Relaxed structures from a DFT study of interstitial H near the interface of GeO2 on Ge(001)

They can include metastable forms and reference structures, such as a clean host or a free molecule. Learned potentials proposed many of the starting structures, and made any amorphous part.

A periodic cell (Ge124H7O63, charge -1), relaxed in r2SCAN:
194
Lattice="11.3532 0 0 0 11.3532 0 0.4811 -0.3806 28.5721" pbc="T T T"
O 5.001 4.815 0.136
H 4.344 9.309 0.054
O 5.856 0.384 0.462
O 3.156 2.799 0.848
O 8.6 8.227 0.777
H 11.142 5.384 1.013
Ge 7.185 1.292 1.227
Ge 2.023 7.421 1.235
Ge 9.795 9.443 1.338
Ge 1.951 1.628 1.451
Ge 4.274 4.007 1.531
Ge 10.16 4.327 1.514
Ge 3.849 9.159 1.475
Ge 7.434 7.108 1.587
Ge 8.589 11.164 2.634
Ge 2.918 5.619 2.737
Ge 0.193 8.337 2.674
Ge 3.019 11.144 2.715
Ge 0.153 2.724 2.762
Ge 5.899 2.71 2.796
Ge 5.722 8.328 2.839
Ge 8.698 5.571 2.987
Ge 10.045 1.23 4.095
Ge 4.463 1.213 4.163
Ge 1.528 4.173 4.197
Ge 1.503 9.832 4.165
Ge 7.172 9.827 4.166
Ge 7.236 4.115 4.287
Ge 4.38 6.881 4.271
Ge 10.181 6.993 4.268
Ge 2.991 2.687 5.542
Ge 8.678 2.653 5.609
Ge 2.943 8.382 5.599
Ge 8.65 8.417 5.58
Ge 11.435 11.211 5.601
Ge 0.163 5.538 5.701
Ge 5.786 5.491 5.703
Ge 5.827 11.21 5.668
Ge 1.535 1.291 6.99
Ge 7.237 6.978 7.025
Ge 4.375 9.78 7.043
Ge 7.251 1.271 7.074
Ge 4.364 4.058 7.082
Ge 10.065 4.094 7.057
Ge 1.573 6.964 7.091
Ge 10.036 9.806 7.066
Ge 8.629 5.536 8.445
Ge 2.944 11.217 8.427
Ge 5.81 2.667 8.494
Ge 11.49 2.685 8.472
Ge 2.97 5.514 8.505
Ge 5.803 8.367 8.474
Ge 11.464 8.368 8.478
Ge 8.637 11.21 8.52
Ge 4.357 1.249 9.89
Ge 10.067 1.285 9.924
Ge 1.531 4.098 9.928
Ge 7.213 4.138 9.885
Ge 4.406 6.929 9.918
Ge 10.036 6.938 9.898
Ge 1.554 9.79 9.873
Ge 7.203 9.784 9.933
Ge 2.974 2.68 11.337
Ge 8.638 2.752 11.31
Ge 11.445 5.522 11.333
Ge 8.613 8.336 11.345
Ge 2.97 8.365 11.305
Ge 5.739 11.186 11.339
Ge 11.496 11.186 11.303
Ge 5.8 5.505 11.361
Ge 1.57 1.221 12.737
Ge 7.127 1.37 12.661
Ge 1.536 6.95 12.718
Ge 10.081 9.763 12.714
Ge 4.362 4.105 12.805
Ge 10.029 4.144 12.809
Ge 7.2 6.913 12.808
Ge 4.363 9.734 12.808
Ge 8.579 -0.084 13.92
Ge 11.512 2.665 14.105
Ge 2.92 5.548 14.188
Ge 11.506 8.335 14.185
Ge 2.93 11.14 14.229
Ge 5.758 2.695 14.261
Ge 8.612 5.562 14.3
Ge 5.76 8.292 14.262
Ge 10.018 1.221 15.376
Ge 7.304 9.833 15.395
Ge 1.522 4.077 15.574
Ge 4.375 1.139 15.65
Ge 7.146 4.153 15.73
Ge 10.109 6.982 15.705
Ge 1.536 9.724 15.717
Ge 4.237 6.932 15.768
Ge 9.177 9.034 16.736
Ge 10.957 10.816 16.743
Ge 8.859 2.796 16.816
Ge 5.941 11.102 16.913
Ge 3.118 2.809 16.959
Ge 11.258 5.235 16.997
Ge 5.438 5.293 17.177
O 4.543 3.778 17.337
O 9.921 4.12 17.278
Ge 2.907 8.387 17.328
H 6.772 0.675 17.799
O 11.145 0.311 18.308
O 8.55 2.001 18.374
H 0.429 5.52 18.389
O 8.43 9.133 18.35
Ge 4.7 9.675 18.441
O 2.371 2.467 18.528
O 1.933 7.403 18.515
O 5.451 5.89 18.848
H 7.653 6.781 18.843
O 4 11.053 19.317
O 10.58 7.733 19.441
O 7.062 4.018 19.466
O 5.579 8.656 19.561
O 1.268 9.759 19.701
Ge 8.412 2.966 19.834
Ge 0.921 8.046 19.811
Ge 6.689 7.323 19.888
Ge 9.218 8.796 19.891
Ge 11.371 10.973 19.89
O 9.944 3.763 20.087
O 3.935 4.303 20.137
Ge 2.751 3.045 20.15
Ge 5.646 4.641 20.392
O 9.916 10.255 20.543
O 1.356 3.853 20.805
O 7.981 8.157 20.898
Ge 4.099 0.238 20.968
O 0.535 0.844 20.99
O 3.17 1.69 21.152
O 8.119 1.964 21.227
O 6.109 6.209 21.224
O 5.758 0.615 21.368
Ge 11.08 3.829 21.402
O 1.238 7.54 21.449
O 5.847 3.596 21.858
Ge 6.556 2.032 22.032
O 3.509 10.332 22.006
O 10.816 5.388 22.108
O 5.567 8.428 22.384
Ge 11.524 1.087 22.692
O 10.765 2.663 22.666
Ge 11.733 6.714 22.748
Ge 4.45 9.488 23.22
O 10.504 -0.182 23.278
Ge 6.067 6.963 23.271
O 7.703 6.268 23.476
O 10.399 7.566 23.549
O 1.586 1.11 23.706
O 6.813 1.735 23.731
O 3.595 3.056 23.722
O 4.546 6.034 23.65
H 3.909 3.955 23.892
O 1.645 6.273 23.869
O 3.222 8.612 24.113
O 8 10.547 24.346
O 5.102 10.747 24.252
Ge 9.156 6.657 24.435
Ge 3.199 6.896 24.435
Ge 6.599 0.221 24.556
Ge 2.267 2.425 24.634
Ge 9.608 -0.22 24.792
O 5.956 7.944 24.824
O 1.04 3.636 24.889
O 10.004 5.218 25.006
H 9.595 1.125 25.49
O 10.22 9.839 25.792
Ge 11.213 4.363 25.93
O 8.607 7.53 25.862
O 2.898 1.718 26.111
O 3.129 6.572 26.174
Ge 6.923 7.864 26.242
O 6.501 0.681 26.252
O 1.542 10.5 26.293
O 0.634 7.872 26.724
O 10.394 3.038 26.763
Ge 11.541 9.547 26.862
Ge 2.646 0.272 27.032
O 0.742 5.226 27.188
O 6.284 6.522 27.17
O 6.707 9.325 27.192
Ge 1.773 6.663 27.311
O 4.149 10.796 27.393
Ge 5.905 10.875 27.402
O 8.097 4.328 27.626
Ge 9.349 3.214 28.173
Ge 6.916 5.413 28.36
O 1.778 0.657 28.506
O 8.612 1.629 28.479
O 11.014 9.858 28.512

A periodic cell (Ge124H7O63, charge -1), relaxed in r2SCAN:
194
Lattice="11.3532 0 0 0 11.3532 0 0.4811 -0.3806 28.5721" pbc="T T T"
O 4.959 4.825 0.113
H 4.266 9.341 0.063
O 5.762 0.558 0.511
O 3.113 2.811 0.828
O 8.55 8.216 0.77
H 11.107 5.419 1.033
Ge 7.166 1.347 1.289
Ge 1.993 7.436 1.289
Ge 9.732 9.457 1.318
Ge 1.941 1.624 1.469
Ge 4.233 4.016 1.518
Ge 10.138 4.353 1.538
Ge 3.814 9.177 1.497
Ge 7.41 7.108 1.641
Ge 8.544 11.166 2.644
Ge 2.886 5.617 2.749
Ge 0.143 8.371 2.671
Ge 0.122 2.725 2.753
Ge 5.861 2.756 2.823
Ge 3.001 11.161 2.75
Ge 5.684 8.339 2.852
Ge 8.68 5.581 3.024
Ge 10.005 1.242 4.09
Ge 4.438 1.237 4.182
Ge 1.487 4.174 4.198
Ge 7.129 9.839 4.178
Ge 1.459 9.854 4.17
Ge 7.196 4.145 4.312
Ge 4.337 6.892 4.276
Ge 10.152 7.023 4.28
Ge 2.95 2.699 5.547
Ge 8.637 2.664 5.607
Ge 2.895 8.394 5.595
Ge 8.607 8.431 5.586
Ge 11.39 11.231 5.599
Ge 5.743 5.517 5.71
Ge 0.127 5.551 5.698
Ge 5.791 11.225 5.678
Ge 1.489 1.305 6.986
Ge 10.018 4.111 7.049
Ge 7.189 6.997 7.026
Ge 4.327 9.793 7.037
Ge 7.213 1.286 7.074
Ge 4.321 4.076 7.071
Ge 1.532 6.976 7.086
Ge 9.993 9.825 7.059
Ge 8.577 5.549 8.436
Ge 2.894 11.228 8.417
Ge 5.761 2.684 8.477
Ge 11.442 2.701 8.459
Ge 2.927 5.524 8.492
Ge 5.752 8.379 8.467
Ge 11.414 8.38 8.461
Ge 8.593 11.223 8.511
Ge 4.306 1.27 9.866
Ge 10.018 1.301 9.907
Ge 1.484 4.112 9.906
Ge 7.154 4.151 9.871
Ge 4.354 6.937 9.905
Ge 9.982 6.956 9.878
Ge 1.503 9.796 9.856
Ge 7.154 9.797 9.912
Ge 2.921 2.695 11.312
Ge 8.579 2.761 11.285
Ge 11.396 5.539 11.295
Ge 8.556 8.348 11.324
Ge 2.911 8.366 11.288
Ge 5.686 11.2 11.298
Ge 11.442 11.194 11.278
Ge 5.738 5.513 11.351
Ge 7.067 1.372 12.627
Ge 1.516 1.228 12.703
Ge 1.474 6.95 12.703
Ge 10.025 9.777 12.691
Ge 4.289 4.112 12.792
Ge 9.975 4.167 12.756
Ge 7.142 6.93 12.781
Ge 4.318 9.745 12.757
Ge 8.527 -0.066 13.897
Ge 11.434 2.671 14.042
Ge 5.709 2.699 14.215
Ge 2.858 5.568 14.184
Ge 5.678 8.298 14.224
Ge 11.439 8.344 14.161
Ge 2.871 11.124 14.173
Ge 8.545 5.554 14.251
Ge 7.244 9.832 15.346
Ge 9.946 1.266 15.355
Ge 1.411 4.072 15.523
Ge 4.311 1.127 15.576
Ge 6.994 4.24 15.663
Ge 4.279 6.859 15.746
Ge 10.019 7.001 15.666
Ge 1.475 9.736 15.683
Ge 8.731 2.883 16.717
Ge 9.11 9.065 16.71
Ge 10.896 10.849 16.705
Ge 3.023 2.785 16.86
Ge 11.158 5.25 16.944
Ge 5.897 11.123 16.851
O 4.431 3.788 17.051
Ge 2.885 8.351 17.222
O 9.783 4.187 17.298
Ge 5.411 5.279 17.376
H 6.709 0.703 17.746
O 11.087 0.324 18.298
O 8.449 2.08 18.31
H 0.37 5.546 18.32
O 8.446 9.314 18.361
Ge 4.628 9.7 18.356
O 2.39 2.499 18.516
O 1.959 7.386 18.496
O 7.523 6.801 18.636
H 7.654 5.851 18.812
O 4.011 -0.238 19.262
O 10.585 7.731 19.418
O 7.291 4.212 19.642
O 5.428 8.651 19.566
O 1.292 9.764 19.621
Ge 8.581 2.987 19.783
Ge 0.937 8.056 19.76
Ge 9.252 8.83 19.833
O 4.239 4.214 19.942
Ge 11.403 10.978 19.855
O 10.178 3.657 19.999
Ge 6.654 7.506 20.012
Ge 2.898 3.075 20.077
Ge 5.827 4.525 20.606
O 9.994 10.225 20.58
O 1.586 3.964 20.819
Ge 4.184 0.273 20.903
O 8 8.243 20.897
O 0.637 0.818 20.968
O 5.962 6.223 21.03
O 3.327 1.766 21.144
O 8.252 1.988 21.179
O 5.866 0.598 21.305
Ge 11.276 3.856 21.341
O 1.235 7.614 21.434
O 3.587 10.331 21.907
Ge 6.729 1.933 22.038
O 5.98 3.515 22.023
O 10.903 5.402 22.036
O 5.673 8.425 22.546
O 10.938 2.714 22.615
Ge 11.589 1.094 22.654
Ge 0.417 6.741 22.722
O 10.468 -0.091 23.224
Ge 4.464 9.549 23.188
O 10.433 7.553 23.565
O 1.633 1.065 23.702
O 7.027 1.627 23.718
O 7.706 6.391 23.666
Ge 6.126 7.172 23.717
O 3.601 3.059 23.807
O 1.703 6.305 23.837
O 4.664 6.165 23.937
O 3.258 8.68 24.111
H 4.013 3.841 24.196
O 5.121 10.852 24.151
O 8.057 10.451 24.387
Ge 3.18 6.979 24.517
Ge 6.673 0.15 24.573
Ge 9.241 6.706 24.564
Ge 2.272 2.365 24.682
Ge 9.655 -0.232 24.775
O 1.041 3.577 24.93
O 10.06 5.23 25.047
O 6.088 8.244 25.12
H 9.605 1.078 25.536
O 10.367 9.804 25.656
Ge 11.24 4.33 25.982
O 8.743 7.571 26.015
O 2.877 1.646 26.158
O 3.081 6.696 26.245
O 6.568 0.636 26.253
O 1.635 10.343 26.365
Ge 7.101 7.972 26.504
O 10.373 3.029 26.791
O 0.516 7.803 26.843
Ge 11.537 9.511 26.888
Ge 2.693 0.179 27.067
O 0.806 5.169 27.223
O 6.362 6.574 27.238
O 4.234 10.729 27.308
Ge 1.739 6.666 27.409
O 6.919 9.413 27.477
Ge 5.97 10.909 27.48
O 8.072 4.327 27.642
Ge 9.332 3.226 28.207
Ge 6.908 5.397 28.426
O 1.827 0.539 28.541
O 8.6 1.643 28.52
O 10.868 9.909 28.461

A periodic cell (Ge124H7O63, net moment 1 μB), relaxed in r2SCAN:
194
Lattice="11.3532 0 0 0 11.3532 0 0.4811 -0.3806 28.5721" pbc="T T T"
O 4.968 4.813 0.091
H 4.296 9.32 0.052
O 5.836 0.432 0.498
O 3.124 2.796 0.814
O 8.553 8.237 0.76
H 11.116 5.405 0.988
Ge 7.188 1.321 1.254
Ge 2.021 7.429 1.28
Ge 9.74 9.47 1.296
Ge 1.939 1.628 1.466
Ge 4.247 4.005 1.495
Ge 10.145 4.347 1.509
Ge 3.832 9.177 1.484
Ge 7.403 7.114 1.581
Ge 0.164 8.374 2.637
Ge 8.574 11.174 2.639
Ge 0.136 2.739 2.749
Ge 2.914 5.612 2.736
Ge 3.014 11.161 2.731
Ge 5.879 2.737 2.785
Ge 5.704 8.34 2.834
Ge 8.68 5.588 2.975
Ge 10.034 1.244 4.083
Ge 1.48 9.847 4.149
Ge 4.46 1.234 4.159
Ge 1.513 4.181 4.186
Ge 10.164 7.022 4.237
Ge 7.154 9.839 4.16
Ge 7.22 4.133 4.27
Ge 4.367 6.887 4.26
Ge 2.981 2.701 5.528
Ge 8.662 2.668 5.586
Ge 2.923 8.391 5.574
Ge 8.637 8.431 5.561
Ge 11.423 11.227 5.584
Ge 5.778 5.504 5.682
Ge 0.147 5.563 5.67
Ge 5.817 11.226 5.658
Ge 1.526 1.302 6.963
Ge 10.052 4.112 7.023
Ge 7.228 6.984 6.994
Ge 4.357 9.792 7.015
Ge 10.026 9.819 7.041
Ge 7.245 1.287 7.055
Ge 4.36 4.075 7.056
Ge 1.559 6.977 7.066
Ge 11.481 2.7 8.429
Ge 8.62 5.548 8.415
Ge 5.793 8.371 8.428
Ge 2.929 11.23 8.4
Ge 5.801 2.682 8.466
Ge 2.966 5.531 8.47
Ge 11.455 8.383 8.451
Ge 8.632 11.224 8.489
Ge 1.542 9.805 9.847
Ge 4.344 1.266 9.854
Ge 10.071 1.295 9.883
Ge 1.531 4.105 9.875
Ge 7.209 4.146 9.855
Ge 10.027 6.949 9.862
Ge 4.397 6.952 9.881
Ge 7.193 9.784 9.875
Ge 11.49 -0.15 11.28
Ge 2.955 2.69 11.302
Ge 8.642 2.75 11.265
Ge 5.789 5.522 11.313
Ge 11.457 5.531 11.267
Ge 2.969 8.392 11.273
Ge 8.61 8.362 11.298
Ge 5.723 11.173 11.266
Ge 7.132 1.322 12.568
Ge 1.568 1.226 12.725
Ge 4.341 4.129 12.75
Ge 10.066 4.137 12.733
Ge 7.185 6.949 12.738
Ge 1.533 6.965 12.656
Ge 10.069 9.784 12.689
Ge 4.346 9.778 12.783
Ge 8.559 -0.079 13.916
Ge 5.743 2.64 14.106
Ge 11.512 2.661 14.094
Ge 2.912 5.589 14.145
Ge 8.649 5.581 14.144
Ge 11.523 8.357 14.125
Ge 5.743 8.327 14.204
Ge 2.924 -0.183 14.257
Ge 10.006 1.215 15.378
Ge 7.193 4.091 15.427
Ge 7.264 9.835 15.392
Ge 1.54 4.099 15.535
Ge 4.406 1.202 15.648
Ge 10.116 6.976 15.581
Ge 4.268 6.964 15.714
Ge 1.524 9.707 15.731
Ge 8.832 2.862 16.735
Ge 9.124 8.94 16.686
Ge 10.906 10.781 16.74
Ge 5.933 -0.225 16.932
Ge 3.235 2.972 16.935
Ge 5.687 5.334 16.899
Ge 11.248 5.26 16.913
O 9.877 4.188 17.229
O 4.595 4.014 17.367
Ge 2.923 8.367 17.37
H 6.809 0.673 17.807
O 11.111 0.344 18.274
O 8.335 2.257 18.339
H 0.401 5.589 18.301
O 8.321 8.636 18.282
O 2.509 2.714 18.536
H 6.842 7.233 18.533
Ge 4.56 9.88 18.528
O 1.982 7.36 18.588
O 6.083 6.95 19.069
O 3.803 -0.015 19.242
O 10.558 7.576 19.578
O 1.165 9.699 19.616
Ge 8.471 3.159 19.824
O 7.174 4.373 19.758
Ge 0.907 7.987 19.841
Ge 9.165 8.638 19.824
Ge 11.296 10.934 19.824
O 10.086 3.793 20.002
O 5.344 9.316 20.03
Ge 2.915 3.281 20.137
O 4.212 4.487 20.16
O 9.771 10.205 20.309
Ge 6.214 7.885 20.609
O 1.506 4.096 20.77
Ge 5.814 4.645 20.839
Ge 4.084 0.417 20.909
O 7.936 8.149 20.947
O 0.558 0.73 20.956
O 3.255 1.925 21.18
O 8.19 2.071 21.162
O 5.781 0.702 21.276
Ge 11.215 3.911 21.332
O 1.257 7.588 21.508
O 5.952 6.272 21.569
O 3.51 10.479 21.944
Ge 6.7 1.961 22.067
O 10.85 5.411 22.113
O 5.955 3.539 22.177
O 5.648 8.435 22.416
O 10.895 2.702 22.543
Ge 11.516 1.077 22.628
Ge 11.725 6.748 22.785
Ge 4.433 9.594 23.126
O 10.359 -0.092 23.169
Ge 6.06 6.921 23.485
O 7.699 6.244 23.636
O 10.36 7.574 23.55
O 1.545 1.031 23.692
O 7.082 1.564 23.706
O 3.581 2.982 23.821
O 4.521 6.074 23.852
O 1.618 6.34 23.949
O 3.243 8.658 23.975
H 3.911 3.834 24.136
O 5.155 10.791 24.151
O 8.046 10.385 24.445
Ge 9.189 6.675 24.537
Ge 3.152 6.992 24.516
Ge 6.691 0.121 24.591
Ge 2.209 2.332 24.662
Ge 9.658 -0.298 24.772
O 0.995 3.567 24.856
O 6 8.065 24.875
O 10.075 5.26 25.073
H 9.638 0.992 25.569
O 10.448 9.728 25.564
O 8.645 7.579 25.94
Ge 11.257 4.335 25.967
O 6.527 0.647 26.249
O 2.773 1.62 26.153
O 3.097 6.83 26.258
Ge 6.959 7.903 26.314
O 1.655 10.257 26.415
O 10.392 3.034 26.78
Ge 11.518 9.468 26.892
O 0.456 7.755 26.955
Ge 2.638 0.17 27.089
O 6.287 6.511 27.126
O 0.907 5.125 27.176
O 6.758 9.342 27.28
Ge 1.758 6.66 27.416
O 4.193 10.776 27.364
Ge 5.933 10.887 27.452
O 8.082 4.333 27.613
Ge 9.331 3.223 28.18
Ge 6.893 5.409 28.352
O 10.787 9.944 28.414
O 8.59 1.641 28.478
O 1.772 0.55 28.557

A periodic cell (Ge124H7O63, charge -1), relaxed in r2SCAN:
194
Lattice="11.3532 0 0 0 11.3532 0 0.4811 -0.3806 28.5721" pbc="T T T"
H 4.321 9.256 0.026
O 4.977 4.861 0.09
O 5.943 0.373 0.51
O 3.143 2.846 0.805
O 8.565 8.27 0.773
H 11.116 5.443 0.989
Ge 7.239 1.322 1.263
Ge 2.042 7.425 1.286
Ge 9.762 9.492 1.291
Ge 1.939 1.675 1.408
Ge 4.276 4.04 1.488
Ge 10.155 4.378 1.511
Ge 3.843 9.178 1.456
Ge 7.409 7.134 1.553
Ge 0.191 8.396 2.621
Ge 8.624 11.2 2.649
Ge 0.165 2.779 2.736
Ge 2.951 5.639 2.745
Ge 3.023 11.19 2.66
Ge 5.911 2.76 2.757
Ge 5.723 8.369 2.811
Ge 8.689 5.624 2.961
Ge 4.469 1.264 4.109
Ge 10.072 1.285 4.075
Ge 1.506 9.888 4.113
Ge 7.177 9.868 4.136
Ge 1.542 4.215 4.175
Ge 10.18 7.059 4.214
Ge 7.239 4.164 4.251
Ge 4.401 6.927 4.252
Ge 3.013 2.737 5.502
Ge 2.951 8.44 5.544
Ge 8.664 8.473 5.538
Ge 8.691 2.712 5.563
Ge 0.172 5.608 5.644
Ge 0.11 11.268 5.564
Ge 5.836 11.271 5.615
Ge 5.811 5.545 5.667
Ge 1.563 1.347 6.937
Ge 7.266 1.331 7.017
Ge 4.387 4.121 7.032
Ge 10.082 4.16 6.994
Ge 1.585 7.029 7.033
Ge 7.263 7.03 6.969
Ge 4.386 9.843 6.98
Ge 10.054 9.865 7.013
Ge 2.967 -0.073 8.369
Ge 5.836 2.734 8.435
Ge 0.165 2.754 8.394
Ge 2.994 5.588 8.438
Ge 8.659 5.602 8.384
Ge 5.829 8.43 8.387
Ge 11.488 8.437 8.421
Ge 8.661 -0.075 8.453
Ge 4.376 1.324 9.817
Ge 10.107 1.35 9.84
Ge 1.561 4.163 9.842
Ge 7.249 4.202 9.816
Ge 4.431 7.023 9.834
Ge 10.063 7.004 9.831
Ge 7.224 9.842 9.84
Ge 1.575 9.864 9.812
Ge 5.757 -0.112 11.227
Ge 11.53 -0.083 11.242
Ge 8.694 2.813 11.221
Ge 11.494 5.592 11.238
Ge 3.012 8.466 11.236
Ge 2.988 2.749 11.264
Ge 5.826 5.593 11.252
Ge 8.65 8.427 11.259
Ge 7.183 1.387 12.509
Ge 1.582 7.029 12.607
Ge 10.117 9.847 12.644
Ge 1.599 1.296 12.697
Ge 4.382 4.207 12.681
Ge 10.116 4.191 12.706
Ge 7.215 7.014 12.683
Ge 4.37 9.875 12.751
Ge 8.609 -0.011 13.858
Ge 5.8 2.732 14.017
Ge 11.568 2.73 14.093
Ge 2.948 5.643 14.089
Ge 8.682 5.642 14.083
Ge 5.772 8.41 14.13
Ge 11.589 8.432 14.074
Ge 2.956 -0.078 14.253
Ge 10.034 1.281 15.347
Ge 7.297 9.909 15.31
Ge 7.233 4.15 15.374
Ge 1.616 4.172 15.541
Ge 10.164 7.035 15.489
Ge 4.461 1.371 15.59
Ge 4.252 7.083 15.62
Ge 1.553 9.783 15.72
Ge 9.152 8.974 16.582
Ge 8.871 2.935 16.713
Ge 5.699 5.465 16.701
Ge 10.893 10.817 16.706
Ge 5.957 -0.108 16.795
Ge 11.286 5.341 16.865
Ge 3.365 3.136 16.991
O 9.964 4.218 17.193
Ge 2.945 8.446 17.367
O 4.61 4.301 17.491
H 6.855 0.732 17.703
H 7.197 6.979 17.749
O 6.624 6.235 18.008
O 8.347 8.511 18.102
H 0.433 5.687 18.248
O 10.981 0.311 18.275
O 8.354 2.286 18.274
Ge 4.674 9.951 18.379
O 2.647 2.699 18.544
O 1.985 7.455 18.57
O 3.788 -0.083 19.188
O 10.549 7.531 19.501
O 5.786 9.373 19.575
Ge 9.037 8.462 19.734
O 1.049 9.727 19.681
Ge 8.404 3.05 19.845
Ge 0.862 7.999 19.838
Ge 11.084 10.869 19.826
O 6.979 4.066 19.893
O 9.969 3.793 20.057
Ge 2.886 3.109 20.237
O 9.581 10.07 20.232
Ge 5.951 7.631 20.278
O 4.162 4.287 20.46
O 7.792 7.796 20.69
O 1.411 3.877 20.765
Ge 4.08 0.228 20.88
O 11.607 0.736 20.933
O 8.245 1.789 21.05
O 5.79 0.452 21.206
O 3.144 1.667 21.189
Ge 5.772 4.336 21.153
Ge 11.128 3.85 21.365
O 1.24 7.546 21.488
O 3.561 10.217 21.837
O 6.143 5.831 21.9
Ge 6.806 1.602 22.024
O 10.87 5.374 22.134
O 5.962 3.082 22.345
O 5.588 8.218 22.361
Ge 11.31 1.034 22.627
O 10.755 2.687 22.613
Ge 0.399 6.709 22.799
Ge 4.47 9.386 23.085
O 10.175 -0.145 23.19
Ge 6.1 6.761 23.456
O 1.374 0.936 23.649
O 7.354 1.123 23.595
O 10.414 7.544 23.599
O 3.451 2.918 23.68
O 7.773 6.174 23.833
O 4.537 5.974 24.002
O 1.639 6.27 23.959
O 3.235 8.588 24.024
H 3.804 3.736 24.058
O 5.165 10.668 24.058
Ge 6.719 -0.145 24.59
Ge 2.145 2.209 24.571
Ge 9.255 6.668 24.623
Ge 3.171 6.922 24.554
O 8.076 10.101 24.689
O 6.055 8.018 24.811
Ge 9.644 10.924 24.842
O 1.003 3.48 24.891
O 10.164 5.274 25.183
O 10.703 9.708 25.492
H 9.586 0.834 25.679
O 2.821 1.42 25.976
Ge 11.315 4.283 26.011
O 8.726 7.604 26.03
O 6.489 0.55 26.188
O 3.072 6.834 26.309
Ge 7.002 7.888 26.253
O 1.821 10.017 26.657
O 10.427 2.992 26.815
Ge 11.57 9.379 26.939
Ge 2.657 0.121 27.1
O 6.325 6.486 27.066
O 11.748 7.656 27.109
O 0.995 5.03 27.228
O 6.687 9.271 27.293
Ge 1.767 6.603 27.462
Ge 5.961 10.857 27.473
O 8.092 4.304 27.626
O 4.221 10.888 27.587
Ge 9.357 3.217 28.191
Ge 6.917 5.426 28.314
O 10.755 9.958 28.386
O 1.732 0.705 28.472
O 8.631 1.63 28.483
